Relaxed structures: amorphous Ge37S37Se26

A learned potential made each cell by melting and quenching, and DFT then relaxed it at 0 K.

A cell of the glass, with its volume free (Ge37S37Se26), relaxed in r2SCAN+rVV10:
100
Lattice="13.9461 0 0 0 13.9461 0 0 0 13.9461" pbc="T T T"
Se 10.579 11.99 0.018
S 8.522 0.814 0.161
Ge 8.293 12.569 0.281
Se 3.128 1.023 0.439
S 0.609 5.846 0.395
S 13.535 13.089 0.43
Ge 10.793 0.377 0.503
S 7.942 8.931 0.501
Ge 0.752 1.009 0.599
S 11.266 4.032 0.608
Se 3.81 9.172 0.736
Ge 2.06 10.666 0.912
Ge 4.932 4.64 1.082
Ge 7.648 6.788 1.071
Se 13.852 9.677 1.354
S 6.212 2.872 1.471
S 5.61 6.567 1.925
S 3.086 4.467 2.286
Ge 10.873 7.574 2.288
Ge 2.825 2.241 2.448
Ge 0.918 7.595 2.55
S 7.9 11.937 2.481
S 11.172 0.815 2.639
Ge 8.325 9.717 2.579
Ge 13.429 12.018 2.585
Se 0.511 1.945 2.797
Ge 9.569 2.503 2.793
S 1.996 12.072 2.782
Se 9.044 6.157 2.857
S 10.478 9.599 3.143
S 12.503 6.749 3.52
S 7.657 0.964 3.596
Ge 5.689 11.346 3.647
Ge 6.033 2.516 3.68
Se 2.985 8.564 4.083
Se 6.788 9.133 4.189
Se 4.069 1.362 4.274
Ge 1.97 10.531 4.544
S 10.36 2.999 5.004
Se 6.69 4.385 5.015
S 9.868 13.035 5.145
S 13.791 10.154 5.235
Ge 10.908 6.109 5.43
Ge 7.806 13.813 5.6
S 6.223 12.35 5.779
Se 2.149 4.03 5.89
S 13.328 13.627 6.061
Ge 8.484 3.286 6.155
Se 2.654 11.997 6.304
S 12.9 5.505 6.427
Ge 13.772 3.198 6.507
Ge 0.351 11.728 6.754
Ge 11.238 13.494 6.839
Se 11.138 8.27 7.226
Se 7.528 1.439 7.321
S 9.517 4.605 7.679
S 6.766 6.866 7.737
Se 1.18 7.362 7.766
S 10.825 11.593 7.887
Ge 1.957 5.042 7.961
Se 11.046 1.494 8.122
Se 4.113 2.158 8.162
Ge 12.605 6.586 8.508
Ge 1.822 1.25 8.551
S 4.249 9.268 8.71
Se 0.374 3.584 9
Ge 8.128 5.703 9.018
Se 0.421 10.993 8.993
Se 7.859 10.065 9.076
Ge 9.855 8.737 9.229
Ge 6.208 8.374 9.288
Se 3.782 5.493 9.376
Ge 2.841 7.682 9.517
S 5.516 12.809 9.496
Ge 12.135 11.446 9.661
Ge 4.495 0.82 10.041
Ge 10.575 0.579 10.266
S 7.057 4.213 10.273
S 9.468 6.852 10.381
S 9.015 12.962 10.571
S 2.422 0.541 10.711
S 11.266 9.675 10.74
S 12.394 13.325 10.862
Ge 6.885 13.368 11.145
Se 10.376 2.685 11.294
S 5.841 7.665 11.418
S 12.779 5.58 11.491
Se 1.766 8.261 11.514
S 6.025 1.398 11.645
Ge 6.376 5.542 11.941
Ge 1.161 5.591 12.02
Ge 3.68 10.002 12.306
Se 0.085 2.276 12.647
S 4.505 4.66 12.821
S 2.145 11.687 12.933
Se 6.576 11.725 12.863
Ge 11.741 2.303 13.192
S 8.096 5.39 13.344
Ge 12.454 5.734 13.642
Se 11.175 7.701 13.912

A cell of the glass, with its volume free (Ge37S37Se26), relaxed in r2SCAN+rVV10:
100
Lattice="13.9339 0 0 0 13.9339 0 0 0 13.9339" pbc="T T T"
Ge 11.563 6.183 0.06
S 0.855 10.668 0.109
S 9.599 3.055 0.337
Ge 9.308 5.288 0.373
S 11.844 8.374 0.381
Ge 0.145 8.607 0.53
S 4.009 8.821 0.573
S 1.482 1.615 1.12
Ge 6.035 8.243 1.093
Ge 7.306 11.602 1.069
S 12.965 4.745 1.155
S 2.561 5.12 1.333
S 9.523 11.078 1.281
Ge 4.958 0.341 1.54
S 5.097 2.568 1.453
Se 5.746 6.029 1.841
S 7.096 13.694 1.839
Ge 2.976 3.04 1.995
Se 10.358 0.549 2.339
Ge 7.998 5.619 2.397
Ge 0.713 5.611 2.581
Ge 3.769 10.03 2.637
Se 0.79 8.01 2.68
Se 6.438 10.043 2.74
Ge 10.304 12.32 3.078
S 12.234 11.213 3.226
S 3.677 13.512 3.206
Ge 11.808 1.984 3.723
S 8.216 3.813 3.735
Se 8.46 7.272 4.054
Se 13.808 0.635 4.24
S 2.763 3.059 4.219
Se 3.98 8.085 4.339
Se 11.77 5.409 4.405
Ge 3.767 1.131 4.794
S 8.919 11.939 4.832
Ge 13.277 12.41 4.826
Ge 0.168 4.861 5.015
Se 1.192 10.875 5.061
Ge 7.891 5.353 5.328
Se 11.174 8.827 5.489
Se 5.919 1.474 5.706
Se 10.52 1.906 5.899
S 4.719 11.491 5.862
Se 5.666 5.425 6.113
Ge 11.08 4.121 6.234
Ge 4.652 9.27 6.21
S 0.52 6.995 6.308
Ge 10.291 10.942 6.272
S 2.438 0.39 6.421
Ge 2.684 12.122 6.489
Se 6.987 8.831 6.598
Se 12.108 12.316 6.919
Ge 13.289 9.154 7.045
S 9.299 5.252 7.141
Ge 5.447 3.306 7.175
Ge 9.822 7.79 7.456
S 12.616 4.069 7.882
S 3.536 8.594 8.034
Se 3.272 3.74 8.061
Ge 13.466 6.109 8.123
S 9.525 10.677 8.397
S 2.177 11.88 8.643
S 7.044 3.27 8.709
S 11.843 7.604 8.675
Ge 7.385 9.883 8.668
Se 0.763 1.559 9.172
Se 8.274 13.684 9.212
Ge 3.738 10.433 9.292
Se 5.87 11.569 9.313
S 4.612 0.476 9.45
Ge 3.024 2.059 9.729
Ge 6.644 1.392 9.881
S 0.825 6.26 9.857
S 11.983 13.42 10.292
Se 10.059 2.797 10.41
S 7.446 8.402 10.354
Se 13.723 10.277 10.426
Ge 9.989 0.447 10.784
Ge 13.142 7.634 11.074
Ge 13.612 0.814 11.17
S 3.534 10.08 11.481
S 10.123 10.254 11.734
Se 11.895 5.353 11.833
Se 3.064 2.896 11.961
Ge 1.371 9.834 11.978
Ge 8.061 9.68 12.128
S 1.203 13.364 12.096
Se 6.649 1.96 12.175
Ge 8.645 3.235 12.245
S 8.165 5.416 12.382
S 1.178 7.585 12.747
S 12.793 2.072 12.751
Ge 0.041 4.141 12.774
Se 6.562 11.419 12.76
Se 9.439 13.809 12.959
Ge 2.456 0.92 13.159
Ge 11.011 11.904 13.237
S 4.134 13.414 13.604
S 7.979 8.224 13.873

A cell of the glass, with its volume free (Ge37S37Se26), relaxed in r2SCAN+rVV10:
100
Lattice="13.9181 0 0 0 13.9181 0 0 0 13.9181" pbc="T T T"
Se 2.396 2.804 0.058
Ge 3.03 8.381 0.221
S 10.383 2.154 0.385
Se 5.312 7.811 0.549
Ge 3.853 1.102 0.747
S 7.106 4.653 1.225
S 12.367 7.766 1.201
Ge 12.774 5.609 1.582
Se 8.292 12.599 1.969
S 12.089 12.745 1.992
S 13.559 2.096 2.117
S 1.999 8.906 2.141
Ge 7.342 10.326 2.101
S 4.875 11.314 2.07
Ge 11.41 2.687 2.308
S 3.895 4.154 2.677
Se 0.986 5.466 2.653
S 10.065 9.536 2.731
S 11.1 4.825 2.815
Ge 10.292 11.771 2.908
Se 3.595 0.467 2.999
Ge 6.188 4.245 3.337
Ge 3.498 9.962 3.363
S 6.82 1.992 3.572
S 8.041 7.115 3.832
S 10.483 1.554 3.953
Ge 3.05 2.57 3.961
Ge 12.008 13.836 3.969
Ge 0.512 2.365 4.186
S 4.63 8.358 4.397
Se 2.4 11.683 4.502
S 12.406 7.394 4.571
Ge 8.943 8.964 4.609
Ge 0.111 5.869 4.797
Se 7.352 10.788 4.848
S 10.806 12.266 5.035
S 13.88 0.327 5.086
Ge 6.139 1.697 5.631
Ge 7.569 5.729 5.648
Se 13.43 3.815 5.803
S 1.744 6.897 5.993
Se 4.017 2.695 6.15
Ge 5.716 9.454 6.063
Ge 11.092 6.903 6.314
S 9.751 5.17 6.359
S 6.018 13.486 6.379
Se 10.092 9.035 6.654
Se 13.805 10.055 6.807
Ge 2.077 11.15 6.801
S 7.715 2.34 7.12
Ge 5.073 6.008 7.27
S 2.225 13.337 7.298
Se 6.865 7.795 7.366
Ge 0.476 7.814 7.602
Ge 3.999 9.996 7.815
Ge 7.524 0.265 7.892
S 9.396 12.937 7.993
Se 12.524 6.466 8.139
Se 13.167 1.205 8.541
Ge 12.553 11.68 8.621
Ge 3.717 7.682 8.764
Se 5.881 4.671 9.134
Ge 1.162 13.79 9.234
S 4.438 11.517 9.404
S 1.558 7.85 9.533
S 11.37 9.885 9.602
S 7.866 10.246 9.725
Se 9.253 6.488 9.877
Ge 8.645 12.365 10.024
Se 6.959 0.101 10.2
Se 0.485 11.815 10.248
S 2.845 0.847 10.377
Ge 12.943 2.357 10.601
Se 0.843 3.9 10.691
Ge 5.869 10.385 10.68
Ge 7.352 5.452 10.809
S 4.906 8.256 10.762
S 10.949 3.316 10.885
S 12.47 7.091 11.403
Ge 11.143 10.462 11.714
S 7.652 3.457 11.79
Se 10.201 12.654 11.809
Ge 1.625 1.988 11.877
Ge 10.314 7.07 11.931
Ge 5.732 6.694 12.338
Se 13.483 0.915 12.393
Se 4.232 4.842 12.588
Se 9.523 9.103 12.823
S 2.816 10.15 12.799
Se 6.351 11.43 12.767
Se 13.164 10.447 13.013
Ge 11.071 3.88 13.064
Se 1.566 6.884 13.06
Ge 13.378 8.08 13.181
Ge 6.137 3.609 13.464
S 9.759 5.638 13.522
S 13.153 4.469 13.624
S 2.896 13.269 13.649
S 5.876 1.4 13.78
Ge 4.209 11.519 13.803

A cell of the glass, with its volume free (Ge37S37Se26), relaxed in r2SCAN+rVV10:
100
Lattice="13.9511 0 0 0 13.9511 0 0 0 13.9511" pbc="T T T"
Se 2.265 4.648 0.207
Ge 1.123 12.928 0.21
S 4.939 1.943 0.416
Ge 9.584 3.228 0.512
S 7.539 13.138 0.591
Ge 2.378 9.609 0.763
Se 10.864 0.884 0.948
Se 4.675 10.14 1.034
S 5.883 5.087 1.081
Se 9.601 7.338 1.15
Ge 11.384 8.891 1.119
S 0.701 0.967 1.207
Se 10.691 11.154 1.297
Ge 0.076 6.812 1.568
Se 0.956 11.232 1.812
S 2.216 7.766 1.917
Ge 5.938 3.091 2.065
S 8.051 2.299 2.503
Ge 7.653 0.056 2.62
S 12.78 8.406 2.73
S 7.085 10.69 2.744
S 11.716 3.767 2.869
Ge 9.246 10.962 3.162
S 5.541 13.671 3.399
S 0.944 5.483 3.606
Se 8.199 5.632 3.641
Ge 7.559 8.22 3.775
S 4.977 3.291 4.036
Se 9.333 13.22 4.093
Ge 10.16 4.655 4.314
S 9.643 9.194 4.408
Ge 13.093 4.433 4.502
Se 3.95 10.515 4.554
Ge 6.231 11.589 4.856
Ge 5.17 1.29 5.083
S 11.694 5.858 5.443
Se 3.885 6.609 5.382
Ge 1.551 6.784 5.409
S 0.761 8.856 5.421
Se 3.047 0.61 5.708
Se 9.645 2.739 5.705
Se 0.318 2.817 5.729
Ge 4.384 8.826 6.119
S 12.044 0.039 6.361
Se 6.769 8.671 6.384
Se 6.874 1.099 6.695
Se 1.001 11.897 6.672
S 9.233 6.256 7.133
Se 11.462 8.875 7.24
Ge 12.664 2.019 7.311
S 0.531 6.083 7.276
Ge 13.726 8.199 7.347
Ge 6.893 6.241 7.381
Ge 9.679 4.129 7.61
Ge 9.886 12.172 7.63
Se 5.125 11.84 7.86
S 3.579 3.411 8.006
Ge 13.309 13.006 7.972
Ge 2.935 1.103 8.119
S 3.22 9.029 8.07
Ge 2.862 11.271 8.131
Ge 5.304 0.251 8.361
Se 9.563 0.502 8.532
S 11.71 3.691 8.473
S 8.232 11.26 9.06
Se 13.738 1.026 9.199
S 8.27 3.763 9.356
S 0.182 8.958 9.418
Ge 11.972 9.624 9.429
S 11.868 11.913 9.422
S 7.226 7.286 9.614
S 1.987 12.172 9.988
Ge 8.243 13.248 10.025
Ge 3.13 3.666 10.103
Ge 8.732 5.735 10.326
Se 11.094 6.193 10.328
S 6.302 0.32 10.423
Ge 4.903 6.809 10.442
S 1.426 5.039 10.59
Se 5.207 4.296 11.24
S 5.107 10.73 11.186
Ge 10.905 8.326 11.402
Se 2.535 1.806 11.471
Ge 3.05 11.323 11.743
S 9.562 12.759 11.828
Ge 1.214 3.606 12.313
Se 1.777 9.474 12.416
S 8.164 5.725 12.485
Se 12.836 3.139 12.559
S 13.4 13.097 12.626
S 8.489 2.313 12.651
S 4.896 7.291 12.694
S 7.725 9.698 12.773
Ge 8.911 7.823 12.9
Ge 5.521 9.378 12.922
Se 12.601 8.781 13.012
S 3.157 12.979 13.248
Ge 9.062 0.3 13.335
Ge 4.494 4.019 13.605
Ge 12.988 1.064 13.684

A cell of the glass, with its volume free (Ge37S37Se26), relaxed in r2SCAN+rVV10:
100
Lattice="13.8312 0 0 0 13.8312 0 0 0 13.8312" pbc="T T T"
Se 4.916 2.705 0.223
Ge 4.742 6.555 0.304
S 9.838 5.969 0.443
S 4.241 8.766 0.393
Ge 7.719 4.715 0.738
Ge 1.312 5.472 0.949
Ge 0.056 2.228 1.228
Ge 11.705 4.984 1.189
S 11.694 2.734 1.383
Se 7.271 0.333 1.577
Se 0.159 13.778 1.886
Ge 3.545 12.257 2.014
Ge 2.953 8.659 2.193
Ge 5.378 1.608 2.308
S 1.377 3.682 2.341
S 4.754 5.599 2.323
S 1.174 7.302 2.255
S 1.831 10.672 2.357
S 7.276 8.088 2.496
S 5.419 11.216 2.55
Se 9.163 11.312 3.138
Se 3.433 0.476 3.204
Se 12.349 5.872 3.256
Ge 11.58 8.221 3.294
Ge 5.635 7.161 3.671
S 5.716 3.07 3.888
Ge 8.122 9.477 4.038
Se 9.26 4.562 4.076
S 3.909 8.485 4.214
Se 10.197 0.591 4.352
Ge 7.965 2.455 4.419
Se 12.72 11.441 4.683
Ge 5.549 11.691 4.757
S 13.807 1.23 4.92
Ge 1.185 10.312 4.944
S 6.766 13.532 4.959
Se 13.417 8.266 5.121
Ge 12.68 3.296 5.152
Se 9.691 8.176 5.345
Ge 8.953 12.496 5.415
Ge 12.143 13.718 5.426
Ge 8.449 6.041 5.618
S 6.214 6.352 5.66
S 6.69 10.006 5.685
Se 3.465 12.33 5.847
S 0.879 4.303 5.861
Ge 3.155 2.325 5.95
Ge 5.609 1.503 6.559
Ge 12.316 9.904 6.642
S 7.563 2.592 6.67
S 11.16 2.768 7.295
S 12.068 6.189 7.625
S 1.779 7.047 7.628
S 11.877 13.164 7.618
Se 1.902 0.996 7.693
Se 4.089 3.937 7.689
Ge 0.346 5.32 7.733
S 8.627 5.685 7.828
S 4.361 9.144 7.809
Ge 3.149 11.002 7.819
Se 0.733 10.617 8.092
Ge 10.566 4.704 8.304
S 5.774 0.203 8.439
Ge 11.253 1.105 8.838
Ge 2.535 2.786 9.017
Ge 1.066 8.422 9.228
Se 7.542 10.935 9.322
Ge 5.328 10.167 9.576
Se 9.142 0.684 9.806
Se 0.663 4.139 9.753
S 3.775 11.787 9.796
S 6.697 3.517 10.091
Ge 5.613 1.531 10.154
S 10.354 4.367 10.509
Se 13.024 7.79 10.513
Se 12.795 1.325 10.61
Se 11.018 11.335 10.589
Ge 8.709 2.835 10.706
S 9.275 7.98 10.908
S 2.447 8.778 10.898
Se 3.497 2.059 11.068
S 5.653 8.707 11.214
Ge 7.746 9.518 11.25
S 6.524 0.116 11.674
Ge 12.179 13.106 11.68
S 0.341 12.144 12.136
Ge 10.936 7.53 12.441
Ge 0.733 8.35 12.36
Ge 10.271 11.05 12.873
S 0.957 1.917 13.027
S 8.65 2.775 13.014
Se 2.895 5.512 13.024
S 6.655 6.228 13.086
Se 7.962 10.719 13.26
Ge 6.814 1.455 13.4
S 13.319 5.383 13.475
Se 3.469 12.717 13.541
Ge 1.22 13.57 13.586
Se 10.85 13.216 13.659
S 11.372 9.372 13.814

A cell of the glass, with its volume free (Ge37S37Se26), relaxed in r2SCAN+rVV10:
100
Lattice="13.9959 0 0 0 13.9959 0 0 0 13.9959" pbc="T T T"
Ge 10.854 1.561 0.019
Ge 2.881 2.224 0.096
Ge 11.967 8.137 0.123
Se 3.421 9.618 0.522
Se 12.262 5.844 0.576
S 9.821 3.266 1.017
S 10.017 8.882 0.964
S 4.799 6.269 1.241
Se 13.676 9.47 1.157
S 0.357 13.176 1.174
Ge 2.996 5.082 1.524
Ge 5.987 4.223 1.588
Se 10.799 13.787 1.666
Ge 2.717 11.76 2.101
S 3.841 3.118 2.193
Ge 12.97 0.089 2.662
Se 1.199 5.938 2.856
Se 13.502 2.388 2.963
Ge 10.392 8.81 3.174
Se 6.167 0.795 3.513
S 2.561 0.201 3.715
S 12.01 7.349 3.662
S 1.504 10.452 3.738
Se 5.013 11.269 3.726
S 11.098 10.809 3.911
Se 6.187 4.798 4.065
Se 9.476 4.753 4.287
Se 8.342 8.794 4.357
S 13.213 12.939 4.601
Ge 4.532 13.482 4.576
Se 4.218 7.765 4.79
Ge 2.115 6.666 4.885
Ge 3.294 9.96 4.864
Ge 5.795 2.691 4.95
Ge 12.838 2.59 5.249
Ge 11.23 5.97 5.259
Ge 9.452 10.642 5.407
Ge 1.132 13.759 5.397
Se 8.149 12.591 5.747
S 3.764 2.739 5.777
S 13.076 4.773 5.756
Se 10.92 1.553 6.02
S 0.625 7.956 5.955
Ge 8.363 4.356 6.354
S 2.039 5.004 6.539
S 0.522 1.644 6.552
S 7.239 2.473 6.668
S 10.824 7.539 6.824
S 4.558 13.524 6.785
S 7.33 6.248 6.971
S 3.019 10.358 7.05
Ge 2.553 12.527 7.091
Ge 4.405 4.519 7.195
S 10.196 10.453 7.539
Ge 12.353 0.415 7.782
Ge 1.179 6.761 7.767
Ge 8.707 12.058 7.992
Se 10.014 4.292 8.075
Ge 9.252 6.529 8.076
S 9.611 13.973 8.825
S 6.896 11.168 8.946
Se 3.06 7.273 9.032
Se 13.295 6.153 9.09
Se 1.821 13.232 9.227
Se 4.099 2.831 9.255
Se 0.116 9.774 9.33
Se 12.275 2.399 9.352
Ge 1.633 3.372 9.565
S 8.771 7.413 10.062
S 7.415 3.825 10.277
Ge 1.58 11.215 10.488
Ge 2.469 5.605 10.72
Ge 13.739 7.84 10.732
S 3.54 10.199 10.859
Ge 10.288 13.523 10.947
S 6.458 13.874 10.99
Ge 5.335 3.826 11.09
Ge 7.251 11.836 11.056
Ge 8.647 5.474 11.19
S 12.507 13.3 11.226
Ge 13.232 1.474 11.265
S 1.438 1.825 11.338
S 10.676 4.563 11.458
Se 9.563 11.373 11.519
Se 4.642 5.945 11.729
Se 11.784 8.676 11.817
S 1.117 6.836 12.157
Se 9.296 1.187 12.291
S 1.029 11.934 12.551
S 6.472 10.497 12.672
Ge 4.316 11.075 12.806
S 5.179 2.532 12.943
Ge 1.31 9.472 13.157
Ge 6.198 0.3 13.295
S 12.832 2.305 13.328
S 8.341 6.088 13.329
Se 3.857 13.283 13.368
Ge 10.288 4.968 13.611
S 1.861 4.293 13.78
Ge 12.877 11.787 13.868
